Relaxed structures: Fm-3m Pd(111) on P-1 In4Sn3O12(001)

12 cells of Pd(111) on 2 of In4Sn3O12(001), with [01-1] along [110]; the film is strained by −0.4% and −2.8% in the plane and +1.8% along its normal. The learned potential PET-MAD placed the film on the substrate, for up to three pairs of terminations. DFT then relaxed up to 6 Å on each side of the interface, with the rest of the substrate held and the rest of the film rigid, and the same atoms of each slab alone.

The interface (In32O96Pd72Sn24), relaxed in r2SCAN+rVV10:
224
Lattice="5.1666 6.1835 0 -7.1886 6.1835 0 0 0 50.4" pbc="T T F"
O -6.968 6.441 6.909
O -0.79 6.442 6.909
O -4.301 7.819 7.04
O 1.877 7.819 7.04
Sn -2.446 7.242 7.443
Sn 3.732 7.242 7.443
O -1.175 3.173 7.64
O -2.186 9.357 7.64
In -3.239 3.551 7.948
In 2.939 3.552 7.948
O -3.585 5.561 8.25
O 2.593 5.561 8.25
In -5.605 6.718 8.483
In 0.573 6.718 8.483
O 1.408 2.676 9.041
O 0.397 8.859 9.041
O -0.877 1.22 9.411
O -1.887 7.404 9.411
Sn -0.455 3.22 9.572
Sn -1.466 9.403 9.572
O -0.201 5.202 9.81
O -1.212 11.386 9.81
O -2.459 3.621 10.131
O -3.47 9.805 10.131
In -2.764 5.779 10.39
In 3.414 5.779 10.39
O -4.552 6.997 10.579
O 1.626 6.997 10.579
Sn -4.796 8.829 11.45
Sn 1.382 8.829 11.45
O 0.324 3.021 11.462
O -0.687 9.204 11.462
In -5.782 5.579 11.891
In 0.395 5.579 11.891
O -3.869 4.69 12.104
O 2.308 4.69 12.104
O -1.661 6.209 12.108
O 4.517 6.209 12.108
O -2.318 2.848 13.005
O -5.538 7.512 13.001
O 0.64 7.512 13.001
O -3.329 9.031 13.005
In -0.429 1.951 13.182
In -1.44 8.135 13.182
O -0.325 4.611 13.717
Sn -2.413 4.865 13.664
Sn 3.765 4.865 13.664
O -1.336 10.794 13.717
O -2.722 6.713 14.47
O 3.455 6.713 14.47
In -4.565 7.953 14.789
In 1.612 7.953 14.789
O -3.75 3.975 14.978
O 2.428 3.975 14.978
O 0.267 2.336 15.225
O -0.744 8.519 15.225
Sn 0.493 4.346 15.603
Sn -0.518 10.529 15.603
O -5.316 6.324 16.043
O 0.862 6.324 16.043
O -1.417 4.826 16.112
O -2.428 11.009 16.112
In -0.678 0.782 16.378
In -1.689 6.966 16.378
O -3.55 8.162 16.69
O 2.628 8.162 16.69
In -2.761 3.92 17.46
O 1.243 4.09 17.524
In -3.773 10.104 17.46
O 0.232 10.274 17.524
Sn -4.705 6.848 17.969
Sn 1.473 6.848 17.969
O 0.477 1.328 18.071
O -2.873 6 18.117
O 3.305 6 18.117
O -0.534 7.511 18.071
O -1.232 3.953 19.069
O -4.581 8.625 19.115
O 1.596 8.625 19.115
O -2.243 10.136 19.069
Sn 0.6 3.104 19.217
Sn -0.411 9.287 19.217
O -5.347 5.862 19.663
O 0.83 5.862 19.663
In -1.343 6.032 19.726
In 4.834 6.032 19.726
O -0.555 1.79 20.497
O -1.566 7.974 20.497
In -2.416 2.986 20.809
In -3.427 9.17 20.809
O 1.211 3.628 21.143
O -2.688 5.126 21.074
O 3.49 5.126 21.074
O 0.2 9.812 21.143
Sn -4.597 5.607 21.583
Sn 1.58 5.607 21.583
O -4.371 7.616 21.962
O 1.806 7.616 21.962
O -6.532 5.978 22.208
O -0.355 5.978 22.208
In 0.461 1.999 22.397
In -0.55 8.183 22.397
O -1.382 3.239 22.716
O -2.393 9.423 22.716
Sn -1.692 5.087 23.522
O -3.78 5.342 23.469
O 2.398 5.342 23.469
Sn -2.703 11.271 23.522
In -3.676 8.001 24.005
In 2.502 8.001 24.005
O -0.776 0.921 24.182
O 1.433 2.44 24.186
O -1.787 7.104 24.182
O 0.422 8.623 24.186
O -2.441 3.752 25.06
O -0.23 5.239 25.071
O -3.445 9.932 25.071
O -1.231 11.422 25.065
In -4.503 4.366 25.27
In 1.678 4.369 25.269
Sn 0.689 1.098 25.726
Sn -0.325 7.28 25.719
O -4.431 6.996 25.782
O 1.736 6.999 25.784
O 0.44 2.931 26.602
O -0.583 9.103 26.606
In -1.396 4.206 26.808
In -2.402 10.398 26.829
O -1.638 6.379 27.041
O 4.513 6.361 26.974
O -3.846 4.763 27.316
O 2.324 4.779 27.306
Sn -3.599 6.735 27.665
Sn 2.612 6.745 27.662
O -2.313 2.594 27.868
O -3.34 8.776 27.895
O -5.491 7.162 28.26
O 0.739 7.159 28.302
In 1.553 3.197 28.498
In 0.512 9.347 28.496
O -0.541 4.343 28.809
O -1.501 10.535 28.832
In -0.687 6.286 29.562
O -2.793 6.82 29.581
O 3.511 6.889 29.565
In -6.737 6.291 29.711
Sn -1.568 2.791 29.799
Sn -2.624 9.008 29.823
O 2.882 3.978 30.027
O 0.452 2.32 30.143
O -3.406 3.673 30.127
O -0.69 8.388 30.125
Pd -4.181 3.718 32.048
Pd 2.729 4.638 31.959
Pd 0.105 5.234 32.008
Pd 1.023 2.611 32.136
Pd -2.546 5.78 32.067
Pd -5.204 6.245 32.065
Pd 1.869 7.27 32.089
Pd -1.75 10.376 32.119
Pd 4.453 6.707 32.223
Pd -0.755 7.833 32.156
Pd -3.47 8.279 32.223
Pd -1.571 3.169 32.343
Pd 1.652 5.7 34.3
Pd 0.828 1.059 34.44
Pd 2.524 3.137 34.397
Pd -5.4 4.66 34.353
Pd 4.28 5.164 34.427
Pd -1.026 6.244 34.355
Pd -3.707 6.733 34.433
Pd 0.725 8.297 34.402
Pd -1.97 8.8 34.437
Pd -1.819 1.579 34.492
Pd -0.087 3.684 34.48
Pd -2.765 4.212 34.476
Pd 0.483 6.724 36.649
Pd -0.31 2.092 36.716
Pd -2.978 2.613 36.715
Pd 1.414 4.164 36.683
Pd -1.253 4.685 36.712
Pd -3.928 5.188 36.705
Pd -6.569 5.685 36.691
Pd 3.127 6.201 36.691
Pd -2.177 7.234 36.689
Pd -4.849 7.763 36.69
Pd -0.461 9.302 36.671
Pd -3.126 9.804 36.692
Pd -0.525 0.515 38.964
Pd 1.197 2.576 38.964
Pd -1.461 3.091 38.964
Pd -4.119 3.607 38.964
Pd 2.92 4.637 38.964
Pd 0.261 5.153 38.964
Pd -2.397 5.668 38.964
Pd -5.055 6.183 38.964
Pd 1.984 7.214 38.964
Pd -0.675 7.729 38.964
Pd -3.333 8.244 38.964
Pd -1.611 10.306 38.964
Pd -1.714 1.548 41.229
Pd 0.008 3.609 41.229
Pd -2.65 4.124 41.229
Pd -5.308 4.64 41.229
Pd 1.731 5.67 41.229
Pd -0.928 6.186 41.229
Pd -3.586 6.701 41.229
Pd -6.244 7.216 41.229
Pd 0.795 8.247 41.229
Pd -1.864 8.762 41.229
Pd -4.522 9.277 41.229
Pd -2.8 11.339 41.229
Pd -0.247 2.06 43.522
Pd -2.905 2.575 43.522
Pd 1.475 4.121 43.522
Pd -1.183 4.637 43.522
Pd -3.841 5.152 43.522
Pd -6.5 5.667 43.522
Pd 3.197 6.183 43.522
Pd 0.539 6.698 43.522
Pd -2.119 7.213 43.522
Pd -4.777 7.728 43.522
Pd -0.397 9.274 43.522
Pd -3.055 9.79 43.522

The strained slab of Fm-3m Pd(111) alone (Pd72), relaxed in r2SCAN+rVV10:
72
Lattice="5.1666 6.1835 0 -7.1886 6.1835 0 0 0 25.6" pbc="T T F"
Pd 1.055 2.632 7.113
Pd -1.604 3.148 7.113
Pd 2.778 4.693 7.113
Pd 0.119 5.208 7.113
Pd -2.539 5.724 7.114
Pd -5.197 6.24 7.114
Pd 4.499 6.755 7.114
Pd 1.841 7.27 7.113
Pd -0.817 7.785 7.111
Pd -3.475 8.301 7.111
Pd 0.905 9.847 7.113
Pd -1.753 10.362 7.113
Pd 0.832 1.082 9.407
Pd -1.826 1.598 9.407
Pd 2.555 3.142 9.406
Pd -0.103 3.659 9.406
Pd -2.762 4.174 9.407
Pd -5.421 4.688 9.407
Pd 4.277 5.204 9.406
Pd 1.62 5.72 9.406
Pd -1.039 6.235 9.406
Pd -3.698 6.75 9.407
Pd 0.683 8.296 9.405
Pd -1.975 8.81 9.405
Pd -0.323 2.111 11.669
Pd -2.982 2.626 11.669
Pd 1.399 4.172 11.668
Pd -1.26 4.687 11.669
Pd -3.918 5.202 11.669
Pd -6.576 5.718 11.669
Pd 3.121 6.233 11.669
Pd 0.463 6.748 11.668
Pd -2.196 7.263 11.669
Pd -4.854 7.779 11.669
Pd -0.474 9.324 11.668
Pd -3.131 9.84 11.668
Pd -0.55 0.565 13.931
Pd 1.172 2.626 13.931
Pd -1.486 3.142 13.931
Pd -4.144 3.657 13.931
Pd 2.895 4.687 13.931
Pd 0.236 5.203 13.931
Pd -2.422 5.718 13.931
Pd -5.08 6.233 13.931
Pd 1.958 7.264 13.931
Pd -0.7 7.779 13.931
Pd -3.358 8.294 13.931
Pd -1.636 10.356 13.931
Pd -1.739 1.598 16.196
Pd -0.017 3.659 16.196
Pd -2.675 4.175 16.196
Pd -5.333 4.69 16.196
Pd 1.706 5.72 16.196
Pd -0.953 6.236 16.196
Pd -3.611 6.751 16.196
Pd -6.269 7.266 16.196
Pd 0.77 8.297 16.196
Pd -1.889 8.812 16.196
Pd -4.547 9.327 16.196
Pd -2.825 11.389 16.196
Pd -0.272 2.11 18.489
Pd -2.93 2.626 18.489
Pd 1.45 4.171 18.489
Pd -1.208 4.687 18.489
Pd -3.866 5.202 18.489
Pd -6.525 5.717 18.489
Pd 3.172 6.233 18.489
Pd 0.514 6.748 18.489
Pd -2.144 7.263 18.489
Pd -4.803 7.779 18.489
Pd -0.422 9.324 18.489
Pd -3.08 9.84 18.489

The interface (In32O96Pd72Sn24), relaxed in r2SCAN+rVV10:
224
Lattice="5.1666 6.1835 0 -7.1886 6.1835 0 0 0 50.4" pbc="T T F"
O -1.73 5.146 6.963
O -2.741 11.33 6.963
O -5.382 6.696 7.218
O 0.795 6.696 7.218
In -3.459 5.996 7.351
In 2.718 5.996 7.351
O -2.271 2.102 7.764
O -3.282 8.286 7.764
Sn 1.921 2.302 8.139
Sn 0.911 8.485 8.139
O -4.709 4.237 8.289
O 1.469 4.237 8.289
In -0.516 5.463 8.58
In -1.526 11.647 8.58
O 0.368 1.51 9.159
O -0.643 7.693 9.159
O -2.88 6.157 9.433
O 3.297 6.157 9.433
Sn -1.524 1.959 9.678
Sn -2.535 8.143 9.678
O -1.188 3.924 10.032
O -2.199 10.108 10.032
O -4.518 8.646 10.139
O 1.659 8.647 10.139
In -3.836 4.613 10.434
In 2.342 4.613 10.434
O -5.666 5.729 10.649
O 0.511 5.729 10.649
In -5.874 7.653 11.501
In 0.303 7.653 11.501
O -0.84 1.75 11.611
O -1.851 7.933 11.611
Sn -0.62 4.428 11.972
Sn -1.631 10.612 11.972
O 1.222 3.585 12.138
O -2.617 5.096 12.092
O 3.561 5.096 12.092
O 0.211 9.768 12.138
O -6.664 6.21 13.136
O -0.486 6.21 13.136
O -4.326 7.721 13.09
O 1.852 7.721 13.09
Sn -2.494 6.873 13.238
Sn 3.684 6.873 13.238
O -1.253 3.447 13.684
In -3.426 3.617 13.747
In 2.752 3.617 13.747
O -2.264 9.631 13.684
O -3.649 5.559 14.518
O 2.529 5.559 14.518
In -5.51 6.755 14.83
In 0.668 6.755 14.83
O 1.407 2.712 15.095
O 0.396 8.895 15.095
O -0.872 1.214 15.164
O -1.883 7.397 15.164
Sn -0.503 3.192 15.604
Sn -1.514 9.376 15.604
O -0.277 5.202 15.983
O -1.288 11.385 15.983
O -2.438 3.563 16.229
O -3.449 9.746 16.229
In -2.633 5.768 16.418
In 3.544 5.768 16.418
O -4.476 7.008 16.737
O 1.701 7.008 16.737
O 0.315 2.927 17.49
Sn -4.785 8.856 17.543
Sn 1.392 8.856 17.543
O -0.696 9.111 17.49
In -5.759 5.586 18.026
In 0.419 5.586 18.026
O -3.869 4.69 18.203
O 2.308 4.69 18.203
O -1.661 6.209 18.207
O 4.517 6.209 18.207
O -2.318 2.848 19.104
O -5.538 7.512 19.1
O 0.64 7.512 19.1
O -3.329 9.031 19.104
In -0.429 1.951 19.281
In -1.44 8.135 19.281
O -0.325 4.611 19.817
Sn -2.413 4.865 19.763
Sn 3.765 4.865 19.763
O -1.336 10.794 19.817
O -2.722 6.713 20.569
O 3.455 6.713 20.569
In -4.565 7.953 20.889
In 1.612 7.953 20.889
O -3.75 3.975 21.078
O 2.428 3.975 21.078
O 0.267 2.336 21.324
O -0.744 8.519 21.324
Sn 0.493 4.346 21.702
Sn -0.518 10.529 21.702
O -5.316 6.324 22.143
O 0.862 6.324 22.143
O -1.417 4.826 22.212
O -2.428 11.009 22.212
In -0.678 0.782 22.477
In -1.689 6.966 22.477
O -3.55 8.162 22.789
O 2.628 8.162 22.789
In -2.761 3.92 23.559
O 1.243 4.09 23.623
In -3.773 10.104 23.559
O 0.232 10.274 23.623
Sn -4.705 6.848 24.069
Sn 1.473 6.848 24.069
O 0.477 1.328 24.171
O -2.873 6 24.216
O 3.305 6 24.216
O -0.534 7.511 24.171
O -1.21 3.937 25.143
O -4.586 8.644 25.182
O 1.599 8.616 25.203
O -2.262 10.155 25.186
Sn 0.603 3.099 25.317
Sn -0.418 9.285 25.3
O -5.364 5.876 25.746
O 0.854 5.848 25.766
In -1.323 6.036 25.827
In 4.842 6.053 25.821
O -0.545 1.786 26.646
O -1.572 7.982 26.594
In -3.434 9.163 26.848
In -2.384 2.986 26.872
O -2.757 5.069 26.976
O 1.2 3.613 27.247
O 0.167 9.824 27.189
O 3.508 5.178 27.274
Sn -4.56 5.58 27.661
Sn 1.528 5.573 27.727
O -4.493 7.642 27.928
O 1.745 7.61 28.022
O -0.401 5.98 28.223
O -6.449 5.903 28.324
In -0.498 8.279 28.5
In 0.506 1.967 28.571
O -1.41 3.355 28.842
O -2.523 9.386 28.783
Sn -2.862 11.303 29.374
O -3.506 5.675 29.485
O 2.26 5.049 29.611
Sn -1.529 5.208 29.739
O -0.964 0.916 29.868
In -3.578 7.813 29.851
In 2.42 8.229 29.94
O 0.615 9.35 29.954
O -1.487 7.334 30.136
O 1.531 1.959 30.494
Pd 0.269 10.01 31.831
Pd 2.16 4.971 31.86
Pd -2.35 10.599 31.862
Pd -5.791 6.464 31.985
Pd 0.458 2.904 32.08
Pd -0.47 5.392 32.101
Pd 3.942 6.993 32.061
Pd -1.413 7.968 32.112
Pd -2.212 3.398 32.168
Pd -3.201 5.92 32.186
Pd 1.231 7.455 32.173
Pd -4.041 8.605 32.271
Pd -0.803 11.085 34.128
Pd 3.698 5.389 34.261
Pd 0.265 1.273 34.372
Pd 1.954 3.377 34.428
Pd -0.677 3.831 34.378
Pd -3.361 4.365 34.414
Pd 1.042 5.89 34.352
Pd -1.635 6.424 34.418
Pd -4.294 6.967 34.433
Pd 2.772 7.955 34.378
Pd 0.097 8.511 34.357
Pd -2.532 9.037 34.356
Pd -0.905 2.282 36.645
Pd -4.517 5.378 36.632
Pd 2.558 6.392 36.627
Pd -0.109 6.929 36.628
Pd 1.609 8.97 36.64
Pd -1.048 9.52 36.584
Pd -3.708 10.028 36.634
Pd -1.982 12.064 36.578
Pd 0.804 4.362 36.66
Pd -1.848 4.864 36.66
Pd -2.775 7.457 36.664
Pd -5.446 7.967 36.664
Pd 0.601 2.779 38.907
Pd -2.057 3.295 38.907
Pd 2.323 4.84 38.907
Pd -0.335 5.356 38.907
Pd -2.993 5.871 38.907
Pd -5.652 6.386 38.907
Pd 4.045 6.902 38.907
Pd 1.387 7.417 38.907
Pd -1.271 7.932 38.907
Pd -3.929 8.447 38.907
Pd 0.451 9.993 38.907
Pd -2.207 10.509 38.907
Pd 0.348 1.236 41.173
Pd 2.07 3.297 41.173
Pd -0.588 3.812 41.173
Pd -3.246 4.327 41.173
Pd 3.792 5.358 41.173
Pd 1.134 5.873 41.173
Pd -1.524 6.389 41.173
Pd -4.182 6.904 41.173
Pd 2.856 7.935 41.173
Pd 0.198 8.45 41.173
Pd -2.46 8.965 41.173
Pd -0.738 11.026 41.173
Pd -0.844 2.263 43.466
Pd 0.879 4.324 43.466
Pd -1.78 4.84 43.466
Pd -4.438 5.355 43.466
Pd 2.601 6.386 43.466
Pd -0.057 6.901 43.466
Pd -2.716 7.416 43.466
Pd -5.374 7.931 43.466
Pd 1.665 8.962 43.466
Pd -0.993 9.477 43.466
Pd -3.652 9.993 43.466
Pd -1.93 12.054 43.466

The interface (In32O96Pd72Sn24), relaxed in r2SCAN+rVV10:
224
Lattice="5.1666 6.1835 0 -7.1886 6.1835 0 0 0 50.4" pbc="T T F"
O -3.081 6.325 6.615
O 3.097 6.325 6.615
Sn -1.984 1.909 7.361
Sn -2.995 8.092 7.361
O -4.879 8.782 7.389
O 1.298 8.782 7.389
O -1.381 3.777 7.511
O -2.392 9.961 7.511
In -3.779 4.721 7.792
In 2.399 4.721 7.792
O -5.621 5.727 8.171
O 0.556 5.727 8.171
O -0.847 1.602 8.996
In -5.889 7.658 8.955
In 0.289 7.658 8.955
O -1.858 7.786 8.996
Sn -0.599 4.452 9.353
Sn -1.61 10.636 9.353
O -2.618 5.099 9.521
O 3.56 5.099 9.521
O 1.194 3.542 9.616
O 0.183 9.726 9.616
O -4.294 7.723 10.473
O 1.884 7.723 10.473
O -6.665 6.222 10.582
O -0.487 6.222 10.582
Sn -2.489 6.831 10.708
Sn 3.688 6.831 10.708
O -1.264 3.483 11.106
O -2.275 9.666 11.106
In -3.429 3.615 11.162
In 2.749 3.615 11.162
O -3.661 5.556 11.956
O 2.516 5.557 11.956
In -5.51 6.755 12.261
In 0.668 6.755 12.261
O 1.407 2.712 12.526
O 0.396 8.895 12.526
O -0.872 1.214 12.595
O -1.883 7.397 12.595
Sn -0.503 3.192 13.035
Sn -1.514 9.376 13.035
O -0.277 5.202 13.414
O -1.288 11.385 13.414
O -2.438 3.563 13.66
O -3.449 9.746 13.66
In -2.633 5.768 13.849
In 3.544 5.768 13.849
O -4.476 7.008 14.168
O 1.701 7.008 14.168
O 0.315 2.927 14.921
O -0.696 9.111 14.921
Sn -4.785 8.856 14.974
Sn 1.392 8.856 14.974
In -5.759 5.586 15.457
In 0.419 5.586 15.457
O -3.869 4.69 15.634
O 2.308 4.69 15.634
O -1.661 6.209 15.638
O 4.517 6.209 15.638
O -2.318 2.848 16.535
O -5.538 7.512 16.531
O 0.64 7.512 16.531
O -3.329 9.031 16.535
In -0.429 1.951 16.712
In -1.44 8.135 16.712
O -0.325 4.611 17.248
Sn -2.413 4.865 17.194
Sn 3.765 4.865 17.194
O -1.336 10.794 17.248
O -2.722 6.713 18
O 3.455 6.713 18
In -4.565 7.953 18.32
In 1.612 7.953 18.32
O -3.75 3.975 18.509
O 2.428 3.975 18.509
O 0.267 2.336 18.755
O -0.744 8.519 18.755
Sn 0.493 4.346 19.133
Sn -0.518 10.529 19.133
O -1.417 4.826 19.643
O -5.316 6.324 19.573
O 0.862 6.324 19.573
O -2.428 11.009 19.643
In -0.678 0.782 19.908
In -1.689 6.966 19.908
O -3.55 8.162 20.22
O 2.628 8.162 20.22
In -2.761 3.92 20.99
In -3.773 10.104 20.99
O 1.243 4.09 21.054
O 0.232 10.274 21.054
Sn -4.705 6.848 21.5
Sn 1.473 6.848 21.5
O 0.477 1.328 21.602
O -2.873 6 21.647
O 3.305 6 21.647
O -0.534 7.511 21.602
O -1.232 3.953 22.599
O -4.581 8.625 22.645
O 1.596 8.625 22.645
O -2.243 10.136 22.599
Sn 0.6 3.104 22.747
Sn -0.411 9.287 22.747
O -5.347 5.862 23.193
O 0.83 5.862 23.193
In -1.343 6.032 23.257
In 4.834 6.032 23.257
O -0.555 1.79 24.027
O -1.566 7.974 24.027
In -2.416 2.986 24.339
In -3.427 9.17 24.339
O -2.688 5.126 24.604
O 3.49 5.126 24.604
O 1.211 3.628 24.673
O 0.2 9.812 24.673
Sn -4.599 5.621 25.092
Sn 1.572 5.614 25.11
O -4.376 7.615 25.504
O 1.837 7.601 25.523
O -6.548 6.001 25.679
O -0.359 5.984 25.706
In 0.46 2.02 25.912
In -0.575 8.194 25.924
O -1.418 3.225 26.282
O -2.454 9.397 26.27
O -3.757 5.327 26.936
Sn -2.754 11.278 26.918
Sn -1.705 5.096 26.998
O 2.392 5.235 26.963
In -3.721 7.942 27.619
In 2.477 8.005 27.628
O -0.812 0.9 27.709
O 1.406 2.461 27.7
O -1.777 7.125 27.66
O 0.424 8.68 27.682
O -1.376 11.269 28.423
O -0.32 5.169 28.541
O -2.553 3.781 28.707
In -4.528 4.546 28.76
In 1.628 4.457 28.835
O -3.62 9.828 28.777
Sn 0.696 1.103 29.162
O -4.553 6.712 29.249
Sn -0.243 7.358 29.172
O 1.685 6.753 29.279
O 0.461 2.912 30.127
O -0.271 9.279 30.134
In -2.229 10.269 30.216
In -1.341 4.282 30.316
O -1.515 6.607 30.497
O 5.084 6.212 30.703
Pd 1.23 6.907 32.326
Pd 0.247 9.453 32.298
Pd 0.475 2.369 32.363
Pd -2.235 2.791 32.384
Pd 2.219 4.386 32.368
Pd -3.189 5.322 32.411
Pd -5.825 5.893 32.412
Pd 3.858 6.479 32.414
Pd -1.456 7.343 32.417
Pd -4.096 7.929 32.355
Pd -0.437 4.852 32.653
Pd -2.389 9.932 32.69
Pd 0.029 7.889 34.646
Pd 0.194 0.7 34.708
Pd 1.927 2.758 34.682
Pd -3.423 3.763 34.664
Pd -4.36 6.349 34.667
Pd 2.698 7.375 34.651
Pd -0.754 3.236 34.755
Pd 3.626 4.833 34.783
Pd 1.009 5.341 34.772
Pd -1.709 5.816 34.791
Pd -2.625 8.35 34.764
Pd -0.87 10.475 34.756
Pd 1.534 8.373 36.948
Pd -0.975 1.675 36.988
Pd 0.753 3.741 36.99
Pd -1.914 4.242 37.01
Pd -4.556 4.77 36.987
Pd 2.478 5.817 37.023
Pd -0.191 6.328 37.004
Pd -2.859 6.831 37.015
Pd -5.503 7.356 36.975
Pd -1.116 8.888 36.983
Pd -3.782 9.413 37.001
Pd -2.042 11.474 37.009
Pd 0.539 2.167 39.266
Pd -2.12 2.683 39.266
Pd 2.261 4.229 39.266
Pd -0.398 4.744 39.266
Pd -3.056 5.259 39.266
Pd -5.714 5.774 39.266
Pd 3.983 6.29 39.266
Pd 1.325 6.805 39.266
Pd -1.334 7.32 39.266
Pd -3.992 7.836 39.266
Pd 0.389 9.382 39.266
Pd -2.27 9.897 39.266
Pd 0.286 0.624 41.531
Pd 2.008 2.685 41.531
Pd -0.65 3.2 41.531
Pd -3.309 3.716 41.531
Pd 3.73 4.746 41.531
Pd 1.072 5.262 41.531
Pd -1.586 5.777 41.531
Pd -4.245 6.292 41.531
Pd 2.794 7.323 41.531
Pd 0.136 7.838 41.531
Pd -2.523 8.353 41.531
Pd -0.8 10.414 41.531
Pd -0.906 1.651 43.824
Pd 0.816 3.713 43.824
Pd -1.842 4.228 43.824
Pd -4.5 4.743 43.824
Pd 2.538 5.774 43.824
Pd -0.12 6.289 43.824
Pd -2.778 6.804 43.824
Pd -5.436 7.32 43.824
Pd 1.602 8.35 43.824
Pd -1.056 8.866 43.824
Pd -3.714 9.381 43.824
Pd -1.992 11.442 43.824
